Relaxed structures from a DFT study of these cases:
- an O vacancy with added N near the interface of amorphous HfO2 on amorphous InGaZn4O7
- an O vacancy near the interface of amorphous HfO2 on amorphous InGaZn4O7

They can include metastable forms and reference structures, such as a clean host or a free molecule. Learned potentials proposed many of the starting structures, and made any amorphous part.

A periodic cell (Ga11Hf40In11NO156Zn44, charge +3, net moment 2 μB), relaxed in r2SCAN:
263
Lattice="11 0 0 0 11 0 0 0 26.5684" pbc="T T T"
O 4.435 8.606 0.033
O 2.965 6.44 0.6
O 10.948 7.146 0.604
In 1.459 2.605 0.817
O 6.762 9.011 0.921
O 9.703 9.529 0.93
Zn 7.301 7.149 1.13
Zn 0.101 10.856 1.051
O 1.889 10.022 1.153
O 6.155 5.581 1.322
Zn 2.864 8.389 1.302
O 5.166 0.011 1.5
Zn 5.849 1.84 1.464
O 1.246 4.539 1.467
In 7.958 10.556 1.608
Zn 4.373 5.963 1.945
Zn 3.297 0.1 2.038
O 10.802 1.628 2.001
Zn 10.113 7.93 2.222
O 7.729 1.484 2.323
O 2.579 1.879 2.437
Zn 5.503 9.198 2.479
O 5.303 3.309 2.586
O 8.831 4.154 2.692
Zn 6.863 4.384 2.714
Ga 9.239 2.394 2.773
O 8.36 7.279 2.817
O 4.207 7.831 2.762
Zn 1.399 5.194 3.235
O 3.378 5.467 3.623
O 6.992 9.982 3.594
Zn 0.925 1.851 3.664
O 0.027 6.488 3.696
In 3.655 3.229 3.753
O 3.923 10.56 3.91
O 10.205 9.167 3.952
In 8.96 5.718 4.144
Zn 5.705 0.236 4.378
O 9.879 1.877 4.512
O 1.644 3.52 4.453
Ga 3.638 7.152 4.453
O 2.131 8.333 4.533
Zn 8.12 8.677 4.452
O 7.002 4.883 4.65
Zn 10.032 10.946 4.701
Ga 0.348 7.932 4.797
O 1.21 0.302 5.003
O 4.956 2.052 5.028
Ga 2.669 10.039 5.081
Zn 6.277 3.363 5.482
O 8.155 7.203 5.708
O 4.952 7.391 5.707
Zn 0.9 4.649 5.936
O 9.909 4.93 5.893
Zn 9.431 3.038 6.095
Zn 6.423 6.141 6.099
O 8.768 10.422 6.096
O 2.156 6.014 6.433
O 5.902 10.831 6.402
Ga 1.102 1.356 6.54
O 10.977 7.913 6.591
Zn 4.611 1.309 6.772
O 7.647 2.419 6.778
Zn 5.266 8.976 6.772
O 3.22 9.521 6.799
O 0.325 2.944 6.945
O 5.258 4.498 6.914
Ga 7.567 0.503 6.962
O 2.769 1.16 7.316
In 9.341 6.534 7.339
Zn 10.031 9.518 7.282
Zn 3.617 5.306 7.438
O 0.075 0.198 7.589
Zn 1.81 7.557 7.618
O 7.508 5.539 8.065
Ga 2.521 10.455 8.29
In 6.501 3.654 8.448
O 6.225 8.347 8.446
O 5.116 2.023 8.553
Zn 0.513 3.853 8.715
O 10.604 5.565 8.733
O 9.281 8.382 8.733
O 7.575 0.274 8.786
O 3.433 6.886 8.878
O 1.433 9.05 8.863
O 2.468 4.114 8.98
Zn 3.228 2.359 9.134
Ga 10.998 0.927 9.269
Zn 4.495 8.39 9.492
O 4.012 10.285 9.54
O 1.825 0.874 9.642
Zn 5.608 0.543 9.688
In 6.62 6.481 9.702
O 10.432 2.565 9.764
In 7.631 9.362 9.822
O 5.261 4.87 10.128
In 10.829 8.873 10.223
O 10.008 10.837 10.326
In 3.206 5.502 10.436
Zn 8.201 1.332 10.455
O 7.268 3.076 10.463
Ga 10.216 5.857 10.472
O 8.367 6.086 10.922
O 5.884 8.068 10.976
O 3.982 1.919 11.141
O 0.466 7.073 11.068
O 6.78 10.968 11.141
In 2.849 0.032 11.219
Zn 5.513 3.325 11.427
O 8.889 8.845 11.502
Zn 8.387 4.205 11.63
Zn 10.743 2.527 11.721
O 10.407 4.47 11.697
O 1.402 9.726 11.906
O 3.657 6.866 12.125
Zn 1.968 7.898 12.143
O 2.266 4.618 12.168
Zn 9.508 10.565 12.248
O 9.074 1.518 12.336
Zn 2.679 2.756 12.289
Zn 8.374 7.339 12.573
N 4.288 9.934 12.57
Ga 5.14 7.832 12.698
O 1.099 1.658 12.807
Zn 6.697 10.897 13.023
Zn 0.483 5.415 13.091
O 5.151 4.045 13.238
O 6.628 6.981 13.449
Zn 3.561 5.248 13.537
O 4.601 10.753 13.467
O 8.245 4.08 13.569
Zn 1.049 10.73 13.749
O 1.389 7.1 13.791
O 6.619 1.686 13.854
Ga 8.39 2.275 13.948
O 9.622 6.564 13.897
O 10.228 9.893 13.905
Zn 6.58 5.062 14.022
O 3.151 2.534 14.22
O 7.265 9.582 14.263
Zn 10.728 8.059 14.415
O 0.008 4.131 14.594
O 4.569 8.131 14.56
Hf 5.014 2.382 14.865
Hf 1.262 2.573 14.943
O 2.297 9.702 14.901
O 9.4 1.473 15.238
Hf 9.365 5.135 15.372
O 3.146 5.669 15.382
Hf 2.56 7.629 15.411
Hf 8.818 10.322 15.433
O 0.971 0.781 15.545
Hf 6.626 7.823 15.52
Zn 4.227 10.014 15.533
O 7.379 5.876 15.649
O 4.811 0.828 16.144
O 5.21 3.874 16.091
O 8.199 3.676 16.215
O 0.715 7.871 16.202
O 8.491 8.341 16.177
O 7.572 0.473 16.551
O 1.997 3.27 16.66
O 10.322 9.922 16.651
O 5.758 9.243 16.793
Hf 1.361 10.265 16.896
O 5.515 6.679 17.012
O 9.882 5.988 17.099
O 3.051 8.865 17.097
Hf 3.467 4.656 17.184
Hf 8.787 2.05 17.339
Hf 6.746 4.791 17.477
Hf 10.177 7.988 17.558
Hf 5.958 0.182 17.768
O 2.051 0.722 18.004
O 10.322 3.478 17.959
O 3.031 6.339 18.222
Hf 4.555 7.951 18.204
O 10.295 0.994 18.281
Hf 1.009 2.324 18.486
O 7.388 3.03 18.457
O 5.006 4.381 18.529
O 0.502 9.338 18.654
O 7.823 5.938 18.789
O 7.671 0.523 18.999
O 2.505 3.844 19.025
O 8.831 8.746 18.95
O 4.939 9.887 18.995
O 5.118 1.533 19.164
Hf 9.738 5.107 19.185
O 0.269 6.799 19.248
Hf 9.463 10.686 19.653
O 5.71 7.43 19.822
Hf 1.9 5.672 20.045
Hf 4.283 3.248 20.097
Hf 7.765 7.662 20.288
O 0.853 1.895 20.438
O 0.282 4.449 20.385
Hf 1.187 8.822 20.428
Hf 7.389 2.13 20.489
O 8.859 3.723 20.472
Hf 4.46 0.015 20.577
O 2.834 7.566 20.601
O 2.514 10.329 20.609
O 9.182 1.252 20.903
O 9.133 6.423 20.971
O 5.967 3.541 21.094
O 10.991 10.378 21.069
O 3.488 4.891 21.217
O 3.479 1.697 21.261
O 8.451 9.585 21.312
O 6.288 0.543 21.373
Hf 10.369 2.867 21.526
Hf 4.758 7.444 21.678
Hf 1.702 0.728 21.931
O 4.809 9.494 21.894
O 6.811 8.005 22.136
O 0.053 8.059 22.096
O 1.343 5.934 22.282
O 5.744 5.942 22.612
O 7.672 2.514 22.69
Hf 6.714 10.056 22.664
O 1.528 3.101 22.774
Hf 10.049 6.168 22.753
O 10.884 1.125 22.941
Hf 10.009 9.916 22.875
Hf 6.464 4.114 23.052
O 10.258 4.136 23.109
Hf 2.755 4.552 23.105
O 1.684 9.75 23.095
O 3.639 7.424 23.373
O 8.193 5.491 23.538
Hf 1.621 7.705 23.485
O 4.532 3.516 23.604
O 8.352 10.841 23.618
O 9.018 8.073 23.69
O 2.373 1.008 23.888
Hf 7.107 7.134 24.128
O 5.745 0.651 24.224
Hf 0.517 2.405 24.526
O 6.19 8.968 24.469
Hf 7.733 1.508 24.63
O 0.025 6.76 24.592
O 2.431 5.722 24.751
O 10.774 9.732 24.812
Hf 4.084 1.909 24.87
Zn 9.137 4.111 24.876
O 7.167 3.559 25.015
O 9.548 2.117 25.051
O 5.642 6.094 25.226
Hf 1.884 10.414 25.153
O 2.132 8.373 25.34
Hf 3.939 7.113 25.441
O 2.381 3.021 25.495
O 10.988 4.126 25.702
Hf 9.88 8.152 25.721
O 3.717 0.064 25.796
O 8.174 7.136 25.935
Hf 5.603 10.21 26.043
O 0.822 0.954 26.077
O 7.308 0.412 26.312
Zn 5.933 4.405 26.313
O 5.061 2.65 26.418
Hf 1.083 5.69 26.366

A periodic cell (Ga11Hf40In11NO156Zn44, charge +1), relaxed in r2SCAN:
263
Lattice="11 0 0 0 11 0 0 0 26.5684" pbc="T T T"
O 4.407 8.591 0.053
O 2.938 6.434 0.624
O 10.921 7.126 0.591
In 1.454 2.567 0.826
O 6.742 8.997 0.933
O 9.69 9.518 0.91
Zn 7.305 7.142 1.141
Zn 0.103 10.826 1.071
O 1.877 9.999 1.236
O 6.158 5.569 1.326
Zn 5.867 1.819 1.439
Zn 2.864 8.376 1.363
O 1.216 4.508 1.461
O 5.158 10.997 1.504
In 7.952 10.538 1.607
O 10.821 1.606 2.016
Zn 4.392 6 1.958
Zn 3.298 0.089 2.063
Zn 10.124 7.93 2.213
O 7.759 1.472 2.322
O 2.595 1.879 2.446
Zn 5.502 9.182 2.519
O 5.359 3.271 2.592
O 8.858 4.149 2.707
Zn 6.888 4.388 2.724
Ga 9.261 2.386 2.786
O 8.377 7.282 2.815
O 4.204 7.82 2.814
Zn 1.425 5.189 3.212
O 3.408 5.446 3.607
O 7.008 9.982 3.597
Zn 0.951 1.868 3.689
In 3.696 3.229 3.746
O 0.065 6.502 3.674
O 10.249 9.181 3.913
O 3.951 10.586 3.928
In 8.992 5.734 4.153
Zn 5.734 0.265 4.376
O 1.682 3.539 4.441
O 9.93 1.891 4.518
Ga 3.618 7.092 4.545
O 2.159 8.354 4.522
Zn 8.171 8.724 4.492
O 7.035 4.913 4.649
Zn 10.123 10.953 4.702
Ga 0.378 7.951 4.777
O 1.248 0.318 5.041
O 4.988 2.078 5.041
Ga 2.707 10.044 5.099
Zn 6.327 3.384 5.492
O 8.23 7.22 5.706
O 5.018 7.41 5.693
Zn 0.993 4.705 5.925
O 9.994 4.972 5.89
Zn 9.519 3.077 6.106
Zn 6.482 6.167 6.134
O 8.856 10.391 6.067
O 2.315 6.086 6.314
O 5.968 10.859 6.377
Ga 1.163 1.379 6.589
O 0.06 7.94 6.578
O 7.725 2.438 6.722
Zn 4.673 1.339 6.795
Zn 5.338 8.996 6.761
O 3.259 9.498 6.803
Ga 7.659 0.517 6.898
O 0.423 3.004 6.932
O 5.309 4.514 6.909
O 2.83 1.16 7.344
Zn 10.155 9.568 7.334
In 9.416 6.579 7.357
Zn 3.664 5.308 7.488
Zn 1.953 7.66 7.549
O 0.107 0.283 7.649
O 7.563 5.571 8.045
Ga 2.645 10.476 8.345
O 6.338 8.349 8.377
In 6.549 3.692 8.454
O 5.202 2.041 8.555
O 7.716 0.288 8.701
Zn 0.596 3.882 8.73
O 9.403 8.398 8.743
O 10.634 5.561 8.755
O 1.484 9.102 8.836
O 3.488 6.914 8.855
O 2.563 4.147 8.952
Zn 3.318 2.374 9.234
Ga 0.194 0.916 9.381
O 4.199 10.296 9.434
Zn 4.615 8.394 9.461
Zn 5.787 0.528 9.615
In 6.682 6.499 9.713
O 2.01 0.813 9.759
O 10.591 2.569 9.792
In 7.732 9.363 9.786
O 5.311 4.896 10.102
In 10.955 8.92 10.298
Zn 8.339 1.392 10.377
O 7.349 3.12 10.428
O 10.101 10.859 10.357
In 3.26 5.558 10.46
Ga 10.261 5.913 10.495
O 8.409 6.121 10.937
O 5.964 8.086 10.928
O 7.023 0.015 11.047
O 4.051 2.028 11.139
O 0.564 7.082 11.063
In 3.195 10.938 11.331
Zn 5.569 3.337 11.411
O 8.954 8.84 11.494
Zn 8.421 4.248 11.647
O 10.431 4.522 11.721
Zn 10.773 2.588 11.761
O 1.514 9.757 11.906
O 2.302 4.627 12.141
O 3.712 6.91 12.151
Zn 2.035 7.936 12.222
Zn 9.425 10.609 12.236
O 9.111 1.588 12.309
Zn 2.699 2.732 12.31
N 4.705 10.046 12.488
Zn 8.287 7.41 12.596
Ga 5.069 8.12 12.708
O 1.077 1.733 12.882
Zn 6.474 10.794 12.892
Zn 0.555 5.417 13.099
O 5.162 4.031 13.216
O 6.509 7.081 13.446
O 4.034 0.005 13.526
Zn 3.602 5.267 13.523
O 8.202 4.09 13.573
Zn 1.076 10.739 13.703
O 6.577 1.611 13.778
O 1.377 7.09 13.822
Ga 8.318 2.259 13.887
O 9.545 6.628 13.917
O 10.201 9.928 13.876
Zn 6.527 5.125 13.966
O 3.092 2.683 14.27
O 7.206 9.592 14.271
Zn 10.732 8.091 14.392
O 10.969 4.181 14.61
O 4.457 8.172 14.711
Hf 4.955 2.265 14.8
Hf 1.193 2.585 14.931
O 2.096 9.604 14.994
O 9.331 1.489 15.211
Hf 9.31 5.173 15.345
Zn 4.076 10.095 15.258
O 3.129 5.63 15.372
Hf 8.755 10.329 15.378
Hf 2.508 7.582 15.523
Hf 6.537 7.833 15.519
O 0.957 0.791 15.56
O 7.306 5.882 15.618
O 5.183 3.759 16.073
O 4.75 0.78 16.168
O 8.17 3.704 16.226
O 0.621 7.762 16.24
O 8.418 8.348 16.18
O 7.529 0.463 16.551
O 10.271 9.899 16.591
O 1.915 3.265 16.689
O 5.754 9.189 16.887
Hf 1.29 10.26 16.912
O 5.451 6.623 17.02
Hf 3.439 4.588 17.137
O 9.78 5.975 17.133
O 2.925 8.822 17.219
Hf 8.739 2.049 17.299
Hf 6.685 4.766 17.437
Hf 10.061 7.998 17.51
Hf 5.905 0.123 17.744
O 2.003 0.71 18.03
O 10.269 3.465 17.974
O 2.964 6.264 18.181
Hf 4.515 7.959 18.188
O 10.239 0.979 18.252
O 7.341 2.99 18.444
Hf 0.967 2.314 18.474
O 4.964 4.332 18.516
O 0.326 9.381 18.674
O 7.746 5.901 18.816
O 7.617 0.462 19.011
O 2.472 3.792 19.042
O 8.734 8.719 18.956
O 4.879 9.863 19.027
O 5.09 1.498 19.189
Hf 9.682 5.088 19.177
O 0.268 6.828 19.292
Hf 9.431 10.654 19.621
O 5.646 7.395 19.826
Hf 1.879 5.649 19.996
Hf 4.246 3.212 20.079
Hf 7.699 7.604 20.266
O 0.802 1.874 20.441
O 0.237 4.439 20.373
Hf 1.111 8.763 20.384
Hf 7.342 2.083 20.455
O 8.804 3.698 20.464
O 2.79 7.534 20.585
O 2.461 10.281 20.6
Hf 4.411 10.985 20.588
O 9.143 1.225 20.883
O 9.098 6.399 20.969
O 5.931 3.502 21.095
O 10.953 10.347 21.072
O 3.461 4.888 21.207
O 3.421 1.667 21.26
O 8.415 9.564 21.33
O 6.243 0.514 21.391
Hf 10.318 2.845 21.508
Hf 4.707 7.411 21.67
Hf 1.654 0.688 21.906
O 4.766 9.459 21.91
O 0.018 8.046 22.094
O 6.767 7.968 22.129
O 1.297 5.92 22.3
O 5.703 5.913 22.623
O 7.644 2.481 22.695
Hf 10.024 6.144 22.739
Hf 6.685 10.018 22.651
O 1.504 3.11 22.794
O 10.848 1.108 22.939
Hf 9.955 9.894 22.854
Hf 6.429 4.08 23.038
O 10.216 4.11 23.096
Hf 2.729 4.559 23.09
O 1.677 9.732 23.099
O 3.594 7.379 23.375
O 8.157 5.465 23.535
Hf 1.582 7.695 23.481
O 4.499 3.494 23.606
O 8.307 10.812 23.633
O 8.979 8.044 23.684
O 2.338 0.997 23.875
Hf 7.066 7.105 24.122
O 5.705 0.64 24.247
Hf 0.489 2.388 24.52
O 6.158 8.946 24.475
Hf 7.7 1.49 24.622
O 10.996 6.742 24.587
O 2.41 5.688 24.775
O 10.747 9.699 24.788
Hf 4.05 1.89 24.87
Zn 9.102 4.091 24.86
O 7.129 3.539 25.015
O 9.516 2.098 25.052
Hf 1.851 10.4 25.124
O 5.601 6.086 25.241
O 2.106 8.362 25.338
O 2.345 2.984 25.517
Hf 3.895 7.103 25.455
O 10.953 4.114 25.688
Hf 9.849 8.13 25.706
O 3.677 0.04 25.801
O 8.142 7.114 25.93
O 0.791 0.919 26.075
Hf 5.572 10.192 26.052
O 7.271 0.409 26.326
Zn 5.9 4.394 26.315
O 5.018 2.643 26.424
Hf 1.053 5.664 26.366

A periodic cell (Ga11Hf40In11NO156Zn44, charge +2, net moment 1 μB), relaxed in r2SCAN:
263
Lattice="11 0 0 0 11 0 0 0 26.5684" pbc="T T T"
O 4.407 8.62 0.114
O 10.949 7.118 0.562
O 2.959 6.481 0.66
In 1.418 2.541 0.857
O 6.755 8.974 0.941
O 9.707 9.487 0.897
Zn 0.111 10.808 1.041
Zn 7.334 7.124 1.13
O 1.892 10.009 1.227
O 6.164 5.571 1.332
Zn 2.865 8.387 1.43
O 5.176 0.004 1.498
Zn 5.923 1.798 1.452
O 1.276 4.501 1.484
In 7.984 10.498 1.623
O 10.816 1.574 2.026
Zn 4.406 6.017 1.988
Zn 3.313 0.084 2.08
Zn 10.144 7.91 2.192
O 7.765 1.441 2.32
O 2.589 1.855 2.466
O 5.339 3.266 2.527
Zn 5.51 9.152 2.524
O 8.862 4.127 2.675
Zn 6.887 4.367 2.713
Ga 9.263 2.366 2.79
O 8.398 7.259 2.8
O 4.202 7.814 2.865
Zn 1.442 5.188 3.235
O 3.429 5.42 3.617
O 7.019 9.958 3.598
Zn 0.951 1.839 3.714
In 3.697 3.211 3.733
O 0.076 6.513 3.653
O 10.223 9.184 3.92
O 3.956 10.581 3.948
In 9.015 5.705 4.13
Zn 5.75 0.235 4.388
O 1.686 3.525 4.438
O 9.918 1.878 4.524
O 2.151 8.357 4.528
Zn 8.176 8.683 4.47
O 7.056 4.868 4.626
Ga 3.583 7.051 4.604
Zn 10.093 10.943 4.739
Ga 0.369 7.961 4.769
O 5.007 2.066 5.016
O 1.241 0.301 5.067
Ga 2.709 10.035 5.121
Zn 6.345 3.357 5.5
O 8.24 7.186 5.681
O 5.021 7.384 5.703
Zn 1.019 4.69 5.917
O 10.02 4.955 5.866
Zn 9.529 3.065 6.119
Zn 6.495 6.143 6.091
O 8.854 10.388 6.13
O 2.354 6.099 6.259
O 5.97 10.852 6.393
Ga 1.155 1.356 6.617
O 0.063 7.931 6.574
Zn 5.329 8.984 6.743
Zn 4.649 1.319 6.766
O 7.737 2.409 6.764
O 3.253 9.491 6.834
O 0.433 2.996 6.923
O 5.33 4.503 6.888
Ga 7.651 0.492 6.967
In 9.446 6.565 7.329
O 2.824 1.143 7.375
Zn 10.172 9.554 7.369
Zn 3.689 5.309 7.465
Zn 1.956 7.659 7.544
O 0.081 0.293 7.683
O 7.624 5.495 7.972
O 6.329 8.338 8.342
In 6.563 3.637 8.426
Ga 2.628 10.458 8.406
O 5.193 2.02 8.522
Zn 0.626 3.883 8.709
O 10.696 5.581 8.726
O 7.646 0.256 8.795
O 3.476 6.91 8.838
O 9.377 8.379 8.755
O 1.435 9.091 8.829
O 2.588 4.154 8.89
Zn 3.291 2.363 9.187
Ga 0.185 0.925 9.415
Zn 4.623 8.37 9.443
O 4.162 10.263 9.506
Zn 5.71 0.507 9.599
In 6.735 6.436 9.588
O 2.001 0.79 9.794
O 10.657 2.602 9.805
In 7.68 9.319 9.813
O 5.325 4.885 10.034
In 10.922 8.931 10.301
O 7.34 3.11 10.431
In 3.275 5.526 10.427
O 10.071 10.871 10.376
Zn 8.207 1.339 10.475
Ga 10.293 5.899 10.464
O 6.058 7.946 10.849
O 8.437 6.105 10.875
O 4.009 2.111 11.08
O 0.534 7.11 11.088
O 6.807 10.983 11.158
Zn 5.554 3.368 11.373
In 3.213 0.043 11.458
O 8.916 8.856 11.501
Zn 8.421 4.255 11.634
O 10.426 4.533 11.724
Zn 10.776 2.603 11.76
O 1.547 9.793 11.934
O 2.263 4.655 12.094
O 3.719 6.859 12.122
Zn 2.073 7.955 12.166
N 4.687 9.655 12.216
Zn 9.369 10.613 12.24
O 9.095 1.597 12.3
Zn 2.673 2.766 12.311
Zn 8.334 7.348 12.537
Ga 5.209 7.864 12.596
O 1.069 1.77 12.928
Zn 6.152 10.91 13.01
Zn 0.526 5.484 13.079
O 5.165 4.037 13.181
O 4.171 0.633 13.475
O 6.589 7.008 13.453
O 8.228 4.131 13.574
Zn 3.521 5.152 13.576
Zn 1.006 10.824 13.692
O 6.625 1.685 13.848
O 1.39 7.152 13.785
Ga 8.352 2.307 13.889
O 9.588 6.652 13.88
O 10.174 9.974 13.874
Zn 6.523 5.066 14.028
O 3.026 2.994 14.292
Zn 10.737 8.142 14.339
O 7.074 9.665 14.279
O 10.969 4.251 14.636
O 4.499 8.278 14.645
Hf 4.899 2.283 14.731
O 2.175 9.737 14.905
Zn 4.077 10.278 14.948
Hf 1.179 2.672 14.979
O 9.363 1.535 15.21
Hf 9.314 5.248 15.352
O 3.113 5.732 15.397
Hf 2.563 7.702 15.422
Hf 8.703 10.354 15.356
Hf 6.507 7.863 15.527
O 0.979 0.853 15.588
O 7.3 5.912 15.646
O 5.154 3.819 16.037
O 4.75 0.79 16.136
O 8.441 8.373 16.087
O 8.223 3.761 16.242
O 0.646 7.955 16.17
O 7.53 0.502 16.544
O 10.219 10.01 16.611
O 1.908 3.304 16.767
Hf 1.284 10.279 16.872
O 5.37 6.606 16.992
O 5.829 9.149 16.97
Hf 3.42 4.663 17.136
O 9.828 6.042 17.127
Hf 8.758 2.067 17.243
O 2.915 8.803 17.176
Hf 6.645 4.737 17.4
Hf 10.07 8.053 17.456
Hf 5.872 0.103 17.715
O 1.957 0.691 18.077
O 10.294 3.53 18.07
Hf 4.474 7.951 18.195
O 10.19 1.039 18.309
O 2.975 6.257 18.293
O 7.275 2.894 18.351
Hf 0.943 2.308 18.516
O 4.918 4.287 18.506
O 0.309 9.396 18.651
O 7.717 5.848 18.77
O 8.739 8.674 18.916
O 7.54 0.324 19.007
O 4.771 9.886 19
O 5.117 1.501 19.234
O 2.352 3.813 19.193
Hf 9.61 5.115 19.199
O 0.294 6.839 19.333
Hf 9.388 10.606 19.586
O 5.645 7.411 19.824
Hf 4.207 3.233 20.092
Hf 1.862 5.677 20.087
Hf 7.242 2.002 20.329
Hf 7.678 7.652 20.286
O 8.682 3.644 20.397
Hf 1.083 8.767 20.367
O 0.677 1.993 20.521
O 2.774 7.574 20.608
O 2.419 10.299 20.593
Hf 4.379 10.973 20.589
O 10.991 4.663 20.734
O 9.013 1.129 20.864
O 8.999 6.385 20.982
O 5.919 3.423 21.114
O 10.909 10.347 21.068
O 3.358 1.671 21.213
O 3.6 5.011 21.183
O 8.38 9.512 21.294
O 6.201 0.514 21.435
Hf 10.061 2.742 21.565
Hf 4.711 7.377 21.663
Hf 1.605 0.703 21.865
O 4.739 9.437 21.91
O 6.736 7.967 22.147
O 10.991 7.989 22.06
O 1.426 5.943 22.315
Hf 10.261 5.901 22.494
O 5.776 5.88 22.641
O 7.87 2.536 22.704
Hf 6.652 10.012 22.686
Hf 9.935 9.84 22.865
O 10.866 1.176 22.96
O 1.796 3.264 22.994
Hf 6.543 4.057 22.968
Hf 2.998 4.713 23.144
O 1.621 9.742 23.066
O 10.35 3.945 23.198
O 3.589 7.261 23.363
O 8.289 5.421 23.53
Hf 1.568 7.722 23.469
O 4.649 3.485 23.637
O 8.323 10.861 23.574
O 2.376 0.986 23.824
O 8.882 8.216 23.759
Hf 7.126 7.079 24.101
O 5.757 0.619 24.237
Hf 0.592 2.475 24.49
O 10.988 6.718 24.485
O 6.111 8.898 24.494
Hf 7.757 1.455 24.656
Hf 4.054 1.868 24.808
O 10.774 9.683 24.785
Zn 9.156 4.106 24.867
O 2.483 5.659 24.873
O 7.163 3.53 25.025
O 9.539 2.158 25.109
Hf 1.852 10.421 25.102
O 5.617 6.108 25.249
O 2.157 8.388 25.296
Hf 3.92 7.148 25.483
O 2.468 2.887 25.643
O 0.03 4.094 25.739
Hf 9.858 8.094 25.661
O 3.707 0.046 25.767
O 8.173 7.034 25.926
O 0.784 0.92 26.041
Hf 5.59 10.175 26.063
O 7.333 0.352 26.318
Zn 5.94 4.456 26.294
O 5.232 2.631 26.354
Hf 1.107 5.66 26.412
